Relaxed structures from a DFT study of the reaction Zr* + 2 BF3(g) → [2 B in Zr's place, with 2 F adsorbed]* + ZrF4(g) at a top Zr atom (originally bonded to 6 O) on bare monoclinic ZrO2(-111)

They can include metastable forms and reference structures, such as a clean host or a free molecule. Learned potentials proposed many of the starting structures, and made any amorphous part.

A slab (B2F2O72Zr35), relaxed in r2SCAN+rVV10 with the first 36 atoms held:
111
Lattice="11.9703 0 0 -4.9808 11.1149 0 0 0 27.5" pbc="T T F"
O 8.003 3.232 6
O 2.352 6.937 6
O -3.298 10.642 6
O 10.682 0.442 6.446
O 5.031 4.147 6.446
O -0.619 7.852 6.446
O 4.436 0.532 6.537
O -1.214 4.237 6.537
O 5.106 7.942 6.537
O 8.232 0.659 6.926
Zr 9.528 2.347 6.899
O 2.582 4.364 6.926
Zr 3.877 6.052 6.899
O -3.069 8.069 6.926
Zr -1.773 9.757 6.899
O 1.8 2.027 7.142
O 8.12 5.732 7.142
O 2.47 9.437 7.142
Zr 3.832 2.599 7.155
Zr -1.819 6.304 7.155
Zr 4.501 10.009 7.155
Zr 6.307 0.128 7.431
Zr 0.589 0.353 7.428
Zr 0.657 3.833 7.431
Zr 6.909 4.058 7.428
Zr 6.976 7.538 7.431
Zr 1.258 7.763 7.428
O 5.876 2.143 7.948
O 0.226 5.848 7.948
O 6.546 9.553 7.948
O -0.562 2.257 8.149
O 5.758 5.962 8.149
O 0.108 9.667 8.149
O 8.593 3.098 8.498
O 2.943 6.803 8.498
O -2.708 10.508 8.498
O 3.778 3.002 9.13
O -1.871 6.685 9.134
O 4.435 10.348 9.143
O 6.695 0.229 9.515
O 1.048 3.924 9.513
O 7.374 7.618 9.515
O 0.264 0.314 9.714
O 6.563 4.009 9.745
O 0.917 7.739 9.725
Zr 6.2 9.472 10.032
O 4.235 0.475 10.098
Zr 5.545 2.079 10.051
Zr -0.1 5.792 10.054
O -1.368 4.16 10.205
O 4.933 7.875 10.178
Zr -0.322 2.286 10.276
Zr 6.067 5.991 10.336
Zr 0.406 9.714 10.313
O 9.712 1.696 10.475
Zr 8.627 3.593 10.517
Zr 2.964 7.348 10.513
Zr -2.665 11.018 10.457
Zr 2.785 3.898 10.739
O 4.123 5.426 10.657
O -1.542 9.147 10.702
Zr 8.423 0.144 10.789
Zr -2.869 7.512 10.765
O 1.747 1.93 11.077
O 8.158 5.579 11.106
O 2.471 9.33 11.081
O 7.315 1.988 11.313
O 1.661 5.724 11.295
O -3.998 9.429 11.291
O 4.409 2.825 11.643
O -1.138 6.597 11.637
O 5.274 10.388 11.655
O 6.194 6.658 12.307
O 0.493 10.498 12.26
O -0.44 2.401 12.381
O 2.602 0.043 12.588
O 9.27 3.491 12.6
O 3.403 7.371 12.593
O 8.113 0.085 12.915
O 2.346 3.838 12.905
O -3.141 7.531 12.891
O 6.513 3.978 12.967
O 0.852 7.781 12.969
Zr 1.553 1.789 13.157
B 10.431 2.783 13.305
Zr -3.582 9.545 13.35
Zr 7.715 2.184 13.442
Zr 2.141 5.942 13.44
Zr 2.19 9.29 13.424
Zr 7.81 5.506 13.468
Zr -1.039 7.366 13.515
Zr 4.558 3.397 13.553
Zr 5.278 10.721 13.606
O 0.377 0.259 13.891
O 9.781 1.623 13.932
Zr 5.182 7.299 13.889
O 6.535 8.98 13.886
Zr -0.429 11.105 13.876
O 5.816 1.727 14.05
O 4.081 5.346 14.109
O -1.672 9.249 14.205
O 3.289 1.816 14.296
O -0.872 3.582 14.327
O -2.097 5.683 14.324
O 0.188 5.72 14.344
O 4.109 9.222 14.312
B -0.946 4.911 14.38
O 6.698 6.321 14.812
O 1.002 10.088 14.786
F 8.023 3.647 14.888
F 2.433 7.3 14.958

A slab (B2F2O72Zr35), relaxed in r2SCAN+rVV10 with the first 36 atoms held:
111
Lattice="11.9703 0 0 -4.9808 11.1149 0 0 0 27.5" pbc="T T F"
O 8.003 3.232 6
O 2.352 6.937 6
O -3.298 10.642 6
O 10.682 0.442 6.446
O 5.031 4.147 6.446
O -0.619 7.852 6.446
O 4.436 0.532 6.537
O -1.214 4.237 6.537
O 5.106 7.942 6.537
O 8.232 0.659 6.926
Zr 9.528 2.347 6.899
O 2.582 4.364 6.926
Zr 3.877 6.052 6.899
O -3.069 8.069 6.926
Zr -1.773 9.757 6.899
O 1.8 2.027 7.142
O 8.12 5.732 7.142
O 2.47 9.437 7.142
Zr 3.832 2.599 7.155
Zr -1.819 6.304 7.155
Zr 4.501 10.009 7.155
Zr 6.307 0.128 7.431
Zr 0.589 0.353 7.428
Zr 0.657 3.833 7.431
Zr 6.909 4.058 7.428
Zr 6.976 7.538 7.431
Zr 1.258 7.763 7.428
O 5.876 2.143 7.948
O 0.226 5.848 7.948
O 6.546 9.553 7.948
O -0.562 2.257 8.149
O 5.758 5.962 8.149
O 0.108 9.667 8.149
O 8.593 3.098 8.498
O 2.943 6.803 8.498
O -2.708 10.508 8.498
O 3.772 2.99 9.134
O -1.872 6.668 9.131
O 4.436 10.361 9.141
O 6.694 0.214 9.512
O 1.044 3.92 9.515
O 7.374 7.616 9.512
O 0.266 0.321 9.716
O 6.564 4.011 9.747
O 0.913 7.728 9.73
Zr 6.196 9.479 10.031
O 4.244 0.479 10.138
Zr 5.557 2.074 10.055
Zr -0.099 5.779 10.057
O -1.38 4.155 10.232
O 4.933 7.878 10.18
Zr -0.316 2.292 10.286
Zr 6.059 5.996 10.309
Zr 0.415 9.706 10.311
O 9.72 1.697 10.506
Zr 8.616 3.561 10.535
Zr 2.961 7.339 10.516
Zr -2.664 11.017 10.456
O 4.117 5.434 10.625
Zr 2.794 3.898 10.747
Zr -2.856 7.525 10.74
O -1.548 9.14 10.667
Zr 8.415 0.144 10.802
O 1.76 1.926 11.086
O 8.143 5.564 11.108
O 2.478 9.318 11.076
O 7.307 1.982 11.294
O 1.66 5.706 11.298
O -3.997 9.432 11.281
O -1.141 6.594 11.633
O 5.265 10.379 11.649
O 4.467 2.9 11.651
O 6.166 6.602 12.306
O 0.472 10.394 12.272
O -0.415 2.474 12.388
O 2.61 0.028 12.591
O 3.394 7.341 12.597
O 9.218 3.477 12.701
O 8.1 0.042 12.928
O 2.356 3.822 12.911
O -3.139 7.532 12.853
O 0.855 7.727 12.997
Zr 1.549 1.78 13.165
B 10.44 2.769 13.329
O 6.609 3.932 13.27
Zr -3.584 9.538 13.345
Zr 7.806 5.585 13.376
Zr 2.178 9.255 13.435
Zr 2.135 5.912 13.453
Zr -1.045 7.338 13.52
Zr 7.742 2.098 13.567
Zr 4.558 3.348 13.589
Zr 5.28 10.667 13.607
O 6.532 8.946 13.849
O 0.376 0.238 13.873
O 5.747 1.623 13.915
O 9.856 1.552 13.87
Zr 5.159 7.263 13.914
Zr -0.444 11.06 13.877
O 4.092 5.323 14.122
O -1.701 9.204 14.22
O 3.26 1.805 14.323
O -2.133 5.66 14.33
O 0.16 5.684 14.347
O 4.102 9.173 14.327
O -0.917 3.552 14.394
B -0.978 4.884 14.404
O 6.734 6.35 14.791
O 0.987 10.038 14.794
F 2.442 7.243 14.983
F 7.894 2.675 15.404

A slab (B2F2O72Zr35), relaxed in r2SCAN+rVV10 with the first 36 atoms held:
111
Lattice="11.9703 0 0 -4.9808 11.1149 0 0 0 27.5" pbc="T T F"
O 8.003 3.232 6
O 2.352 6.937 6
O -3.298 10.642 6
O 10.682 0.442 6.446
O 5.031 4.147 6.446
O -0.619 7.852 6.446
O 4.436 0.532 6.537
O -1.214 4.237 6.537
O 5.106 7.942 6.537
O 8.232 0.659 6.926
Zr 9.528 2.347 6.899
O 2.582 4.364 6.926
Zr 3.877 6.052 6.899
O -3.069 8.069 6.926
Zr -1.773 9.757 6.899
O 1.8 2.027 7.142
O 8.12 5.732 7.142
O 2.47 9.437 7.142
Zr 3.832 2.599 7.155
Zr -1.819 6.304 7.155
Zr 4.501 10.009 7.155
Zr 6.307 0.128 7.431
Zr 0.589 0.353 7.428
Zr 0.657 3.833 7.431
Zr 6.909 4.058 7.428
Zr 6.976 7.538 7.431
Zr 1.258 7.763 7.428
O 5.876 2.143 7.948
O 0.226 5.848 7.948
O 6.546 9.553 7.948
O -0.562 2.257 8.149
O 5.758 5.962 8.149
O 0.108 9.667 8.149
O 8.593 3.098 8.498
O 2.943 6.803 8.498
O -2.708 10.508 8.498
O 3.765 2.985 9.132
O -1.866 6.667 9.125
O 4.446 10.392 9.144
O 6.698 0.204 9.51
O 1.039 3.914 9.516
O 7.366 7.641 9.5
O 0.257 0.329 9.715
O 0.919 7.726 9.737
O 6.549 4.01 9.759
Zr 6.196 9.485 10.025
O 4.248 0.473 10.139
Zr 5.555 2.072 10.058
Zr -0.095 5.777 10.058
O 4.926 7.887 10.17
Zr -0.321 2.298 10.287
O -1.373 4.15 10.269
Zr 6.049 6.008 10.289
Zr 0.424 9.706 10.314
Zr -2.657 11.015 10.448
Zr 2.961 7.335 10.522
O 9.743 1.722 10.61
Zr 8.595 3.589 10.569
O 4.109 5.433 10.618
Zr 2.801 3.89 10.749
Zr -2.857 7.537 10.72
O -1.54 9.142 10.657
Zr 8.414 0.146 10.815
O 8.117 5.619 11.034
O 1.754 1.913 11.082
O 2.495 9.322 11.081
O 7.288 1.963 11.28
O 1.656 5.691 11.304
O -3.991 9.441 11.276
O -1.151 6.59 11.62
O 4.456 2.888 11.658
O 5.268 10.363 11.651
O 6.147 6.57 12.296
O 0.498 10.377 12.277
O -0.304 2.543 12.52
O 2.658 0.003 12.582
O 3.389 7.334 12.598
O 8.851 3.684 12.668
O -3.141 7.521 12.833
O 2.379 3.8 12.923
O 8.135 0.057 12.95
O 0.845 7.722 12.985
Zr 1.646 1.736 13.169
Zr 7.806 5.543 13.305
Zr -3.571 9.52 13.34
O 6.475 3.954 13.397
Zr 2.19 9.236 13.438
Zr 7.724 2.155 13.549
Zr 2.137 5.909 13.451
Zr -1.049 7.32 13.505
B 10.769 2.592 13.581
Zr 4.536 3.349 13.616
Zr 5.283 10.622 13.604
O 9.919 1.558 13.847
O 6.542 8.94 13.839
O 0.399 0.234 13.859
O 5.743 1.606 13.881
Zr 5.185 7.22 13.932
Zr -0.411 11.041 13.889
O 4.053 5.337 14.166
O -1.697 9.178 14.218
O 0.157 5.62 14.293
O -2.134 5.656 14.343
O 4.111 9.145 14.334
O 3.274 1.765 14.378
B -0.998 4.877 14.429
O -0.99 3.532 14.57
O 6.756 6.342 14.775
O 1.005 10.017 14.805
F 2.374 7.269 14.974
F 7.915 2.559 15.423

A slab (B2F2O72Zr35), relaxed in r2SCAN+rVV10 with the first 36 atoms held:
111
Lattice="11.9703 0 0 -4.9808 11.1149 0 0 0 27.5" pbc="T T F"
O 8.003 3.232 6
O 2.352 6.937 6
O -3.298 10.642 6
O 10.682 0.442 6.446
O 5.031 4.147 6.446
O -0.619 7.852 6.446
O 4.436 0.532 6.537
O -1.214 4.237 6.537
O 5.106 7.942 6.537
O 8.232 0.659 6.926
Zr 9.528 2.347 6.899
O 2.582 4.364 6.926
Zr 3.877 6.052 6.899
O -3.069 8.069 6.926
Zr -1.773 9.757 6.899
O 1.8 2.027 7.142
O 8.12 5.732 7.142
O 2.47 9.437 7.142
Zr 3.832 2.599 7.155
Zr -1.819 6.304 7.155
Zr 4.501 10.009 7.155
Zr 6.307 0.128 7.431
Zr 0.589 0.353 7.428
Zr 0.657 3.833 7.431
Zr 6.909 4.058 7.428
Zr 6.976 7.538 7.431
Zr 1.258 7.763 7.428
O 5.876 2.143 7.948
O 0.226 5.848 7.948
O 6.546 9.553 7.948
O -0.562 2.257 8.149
O 5.758 5.962 8.149
O 0.108 9.667 8.149
O 8.593 3.098 8.498
O 2.943 6.803 8.498
O -2.708 10.508 8.498
O 3.766 2.969 9.15
O -1.878 6.674 9.132
O 4.434 10.345 9.122
O 6.684 0.236 9.508
O 1.048 3.907 9.527
O 7.373 7.584 9.505
O 0.261 0.326 9.715
O 6.574 4.009 9.748
O 0.911 7.721 9.728
Zr 5.514 2.07 10.042
Zr 6.239 9.46 10.043
Zr -0.1 5.795 10.053
O 4.232 0.477 10.177
O -1.372 4.157 10.225
O 4.944 7.872 10.209
Zr -0.319 2.279 10.295
Zr 6.058 5.991 10.309
Zr 0.414 9.708 10.308
O 9.693 1.717 10.485
Zr 8.641 3.604 10.505
Zr 2.966 7.323 10.511
Zr -2.695 10.968 10.5
O 4.103 5.415 10.594
Zr 8.44 0.113 10.725
O -1.52 9.135 10.666
Zr 2.785 3.889 10.777
Zr -2.866 7.56 10.771
O 2.481 9.305 11.042
O 1.748 1.902 11.125
O 8.15 5.576 11.129
O -3.982 9.405 11.224
O 7.296 2.002 11.316
O 1.664 5.697 11.306
O -1.142 6.598 11.624
O 5.262 10.43 11.583
O 4.517 2.925 11.69
O 6.129 6.481 12.322
O 0.525 10.438 12.265
O -0.486 2.407 12.407
O 3.412 7.335 12.596
O 9.208 3.487 12.681
O -2.424 11.094 12.667
O 8.124 0.022 12.845
O 2.337 3.798 12.925
O -3.13 7.561 12.9
O 0.894 7.706 13.003
Zr 1.53 1.747 13.188
Zr 7.705 2.046 13.335
B 10.389 2.763 13.347
Zr 7.808 5.635 13.39
Zr 2.198 9.247 13.41
O 6.683 3.902 13.482
Zr 2.147 5.896 13.463
Zr -1.019 7.315 13.514
Zr 5.266 10.677 13.549
Zr 4.567 3.337 13.639
O 6.429 8.922 13.556
Zr -3.586 9.527 13.658
O 0.283 0.265 13.859
Zr 5.152 7.298 13.907
Zr -0.412 11.024 13.886
O 9.706 1.602 13.966
O 5.843 1.632 14.06
O 4.096 5.285 14.126
O -1.476 9.179 14.126
O 3.307 1.784 14.307
O -2.125 5.643 14.348
O 0.179 5.647 14.348
O 4.098 9.213 14.341
O -0.934 3.533 14.398
B -0.972 4.869 14.408
O 6.743 6.428 14.797
O 1.072 10.059 14.787
F 2.509 7.209 14.992
F -3.685 9.439 15.579

A slab (B2F2O72Zr35), relaxed in r2SCAN+rVV10 with the first 36 atoms held:
111
Lattice="11.9703 0 0 -4.9808 11.1149 0 0 0 27.5" pbc="T T F"
O 8.003 3.232 6
O 2.352 6.937 6
O -3.298 10.642 6
O 10.682 0.442 6.446
O 5.031 4.147 6.446
O -0.619 7.852 6.446
O 4.436 0.532 6.537
O -1.214 4.237 6.537
O 5.106 7.942 6.537
O 8.232 0.659 6.926
Zr 9.528 2.347 6.899
O 2.582 4.364 6.926
Zr 3.877 6.052 6.899
O -3.069 8.069 6.926
Zr -1.773 9.757 6.899
O 1.8 2.027 7.142
O 8.12 5.732 7.142
O 2.47 9.437 7.142
Zr 3.832 2.599 7.155
Zr -1.819 6.304 7.155
Zr 4.501 10.009 7.155
Zr 6.307 0.128 7.431
Zr 0.589 0.353 7.428
Zr 0.657 3.833 7.431
Zr 6.909 4.058 7.428
Zr 6.976 7.538 7.431
Zr 1.258 7.763 7.428
O 5.876 2.143 7.948
O 0.226 5.848 7.948
O 6.546 9.553 7.948
O -0.562 2.257 8.149
O 5.758 5.962 8.149
O 0.108 9.667 8.149
O 8.593 3.098 8.498
O 2.943 6.803 8.498
O -2.708 10.508 8.498
O -1.872 6.65 9.132
O 4.443 10.352 9.131
O 3.76 2.988 9.153
O 6.683 0.234 9.517
O 1.053 3.915 9.532
O 7.377 7.61 9.509
O 0.266 0.325 9.714
O 6.569 4.011 9.747
O 0.903 7.712 9.732
Zr 6.212 9.469 10.032
O 4.229 0.473 10.139
Zr 5.491 2.102 10.089
Zr -0.076 5.774 10.059
O -1.371 4.151 10.236
O 4.936 7.884 10.179
Zr -0.315 2.29 10.299
Zr 6.053 5.994 10.305
Zr 0.412 9.706 10.306
O 9.7 1.701 10.484
Zr 8.637 3.59 10.505
Zr 2.96 7.332 10.511
Zr -2.674 11.016 10.46
O 4.114 5.443 10.614
Zr 8.426 0.115 10.738
Zr -2.848 7.52 10.734
O -1.55 9.134 10.663
Zr 2.838 3.874 10.83
O 2.469 9.317 11.025
O 1.738 1.927 11.117
O 8.134 5.564 11.115
O 7.307 2 11.312
O 1.674 5.692 11.323
O -3.999 9.425 11.273
O -1.151 6.574 11.632
O 5.278 10.396 11.63
O 4.49 2.912 11.712
O 6.149 6.58 12.304
O 0.478 10.396 12.263
O -0.495 2.376 12.421
O 2.582 0.006 12.581
O 3.37 7.401 12.583
O 9.209 3.478 12.673
O -3.141 7.544 12.848
O 8.109 0.018 12.853
O 2.303 3.804 13.007
O 0.827 7.732 12.956
Zr 1.547 1.772 13.191
Zr 7.681 2.053 13.337
B 10.38 2.765 13.346
Zr -3.598 9.544 13.347
Zr 7.781 5.622 13.382
Zr 2.164 9.243 13.417
O 6.676 3.901 13.458
Zr 2.114 5.928 13.45
Zr -1.057 7.343 13.514
Zr 5.264 10.699 13.589
O 6.501 8.969 13.789
O 0.355 0.239 13.914
Zr 4.558 3.366 13.916
Zr 5.128 7.294 13.899
Zr -0.45 11.044 13.879
O 5.831 1.56 13.953
O 9.701 1.604 13.989
O 4.052 5.421 14.053
O -1.709 9.204 14.222
O 3.262 1.703 14.315
O -2.16 5.664 14.334
O 4.099 9.221 14.326
O -0.945 3.561 14.382
B -1 4.895 14.399
O 0.135 5.696 14.353
O 6.721 6.412 14.786
O 0.979 10.006 14.787
F 2.391 7.331 14.944
F 4.905 3.452 15.803
